Relaxed structures from a DFT study of the reaction SiH2CH3* → SiH2* + CH3* (decomposition of an adsorbed fragment; the group's CH3 moves to a surface Ge atom that is two bonds from its site, and its Si atom bonds to a surface Ge atom that is two bonds from its site) at the two atoms of one dimer (Ge-SiH2CH3 and Ge-H) on otherwise clean Ge(001)-2×1

They can include metastable forms and reference structures, such as a clean host or a free molecule. Learned potentials proposed many of the starting structures, and made any amorphous part.

A slab (CGe112H38Si), relaxed in r2SCAN+rVV10 with the first 64 atoms held:
152
Lattice="16.001 0 0 0 16.001 0 0 0 25" pbc="T T F"
H 2 0.829 6
H 6 0.829 6
H 10.001 0.829 6
H 14.001 0.829 6
H 2 3.171 6
H 6 3.171 6
H 10.001 3.171 6
H 14.001 3.171 6
H 2 4.829 6
H 6 4.829 6
H 10.001 4.829 6
H 14.001 4.829 6
H 2 7.171 6
H 6 7.171 6
H 10.001 7.171 6
H 14.001 7.171 6
H 2 8.83 6
H 6 8.83 6
H 10.001 8.83 6
H 14.001 8.83 6
H 2 11.172 6
H 6 11.172 6
H 10.001 11.172 6
H 14.001 11.172 6
H 2 12.83 6
H 6 12.83 6
H 10.001 12.83 6
H 14.001 12.83 6
H 2 15.172 6
H 6 15.172 6
H 10.001 15.172 6
H 14.001 15.172 6
Ge 2 2 7
Ge 6 2 7
Ge 10.001 2 7
Ge 14.001 2 7
Ge 2 6 7
Ge 6 6 7
Ge 10.001 6 7
Ge 14.001 6 7
Ge 2 10.001 7
Ge 6 10.001 7
Ge 10.001 10.001 7
Ge 14.001 10.001 7
Ge 2 14.001 7
Ge 6 14.001 7
Ge 10.001 14.001 7
Ge 14.001 14.001 7
Ge 0 2 8.414
Ge 4 2 8.414
Ge 8.001 2 8.414
Ge 12.001 2 8.414
Ge 0 6 8.414
Ge 4 6 8.414
Ge 8.001 6 8.414
Ge 12.001 6 8.414
Ge 0 10.001 8.414
Ge 4 10.001 8.414
Ge 8.001 10.001 8.414
Ge 12.001 10.001 8.414
Ge 0 14.001 8.414
Ge 4 14.001 8.414
Ge 8.001 14.001 8.414
Ge 12.001 14.001 8.414
Ge 4.028 0.003 9.836
Ge 7.949 0.003 9.836
Ge 11.99 0.008 9.841
Ge 15.938 0.001 9.822
Ge 4.055 3.991 9.812
Ge 7.984 3.994 9.815
Ge 12.073 3.985 9.805
Ge 15.992 3.999 9.824
Ge 4.014 8.008 9.814
Ge 7.96 8.005 9.818
Ge 12.042 8.016 9.802
Ge 15.954 8.003 9.818
Ge 4.063 11.998 9.832
Ge 7.978 12 9.83
Ge 12.023 11.992 9.844
Ge 15.973 12 9.832
Ge 1.969 0.001 11.142
Ge 2.035 4.003 11.146
Ge 10.043 3.954 11.104
Ge 1.978 8.002 11.145
Ge 10.017 8.049 11.111
Ge 2.024 12.005 11.144
Ge 9.96 0.02 11.206
Ge 9.99 11.982 11.196
Ge 13.964 0.001 11.322
Ge 6.015 3.973 11.305
Ge 14.029 3.997 11.318
Ge 5.973 8.021 11.297
Ge 13.99 8.008 11.313
Ge 14.002 11.991 11.336
Ge 5.988 0.008 11.357
Ge 6.031 12 11.351
Ge 10.116 5.996 12.346
Ge 1.989 2.001 12.531
Ge 2.027 6.003 12.538
Ge 1.99 10.005 12.532
Ge 1.993 14.005 12.536
Ge 9.914 2.042 12.608
Ge 9.945 9.979 12.592
Ge 9.939 13.996 12.557
Ge 5.98 6.002 12.691
Ge 6.015 2.013 12.838
Ge 14.002 2.001 12.787
Ge 14.039 6.002 12.759
Ge 6.002 9.981 12.813
Ge 13.986 9.991 12.803
Ge 6.011 14.005 12.816
Ge 14.001 14.002 12.783
Ge 8.18 6 13.736
Ge 11.919 5.991 14.007
Ge 0.082 1.865 14.135
Ge 3.9 2.126 14.125
Ge 11.902 2.059 14.121
Ge 3.952 5.867 14.129
Ge 0.105 6.124 14.119
Ge 0.08 9.858 14.133
Ge 11.87 9.987 14.112
Ge 3.903 10.126 14.122
Ge 3.91 13.87 14.129
Ge 11.901 13.94 14.104
Ge 0.08 14.125 14.132
Ge 8.067 9.931 14.211
Ge 8.094 14.084 14.163
Ge 8.069 1.984 14.273
Ge 0.992 3.995 14.915
Ge 3.027 7.989 14.911
Ge 0.975 11.991 14.916
Ge 3.006 15.997 14.919
Ge 10.913 -0.001 14.961
Ge 11.193 4.073 15.343
Ge 8.676 4.213 15.34
Ge 8.733 7.764 15.348
Ge 11.229 7.939 15.302
Ge 8.664 12.015 15.401
Ge 11.19 11.973 15.396
Ge 3.385 3.997 15.739
Ge 0.634 7.986 15.741
Ge 3.366 11.996 15.737
Ge 0.613 15.994 15.747
Ge 8.549 15.998 15.767
H 11.785 7.886 16.737
H 6.503 6.024 16.868
Si 7.995 5.997 16.884
H 6.915 12.02 17.247
C 8.006 12.027 17.254
H 8.37 11.145 17.779
H 8.357 12.925 17.761
H 8.444 5.997 18.307
